Relaxed surfaces of Au4Pd4Nb7Pt12 (Cm)

Miller indices refer to the conventional cell with roughly a = 4.9 Å, b = 8.5 Å, c = 20.8 Å, beta = 90.6°. A slab's termination, or an adsorbate's site, needn't be the most stable one. Unless it was free, the lattice is the bulk crystal's, which may come from another functional.

A (001) slab (4 Au, 7 Nb, 4 Pd and 12 Pt atoms), relaxed in r2SCAN with the first 15 atoms held:
27
Lattice="4.8769 0 0 2.4384 4.2607 0 0 0 33.1504" pbc="T T F"
Nb 0.65 0 11.988
Pt 3.089 1.391 11.958
Pt 5.527 2.87 11.958
Nb 3.918 0 14.256
Pt 1.478 1.401 14.258
Pt 3.917 2.86 14.258
Nb 2.306 0 16.543
Pt 4.748 1.403 16.546
Pt 2.31 2.858 16.546
Nb 0.69 0 18.844
Pt 3.137 1.403 18.832
Pt 5.576 2.857 18.832
Nb 3.969 0 21.095
Pt 1.53 1.396 21.152
Pt 3.968 2.865 21.152
Au 4.037 0 7.318
Pd 1.613 1.396 7.439
Pd 4.051 2.865 7.439
Nb 2.425 0 9.588
Pt 4.811 1.41 9.739
Pt 2.373 2.85 9.739
Nb 2.146 0 23.378
Pd 4.649 1.416 23.386
Pd 2.21 2.844 23.386
Au 0.575 0 25.752
Au 2.988 1.404 25.773
Au 5.426 2.857 25.773
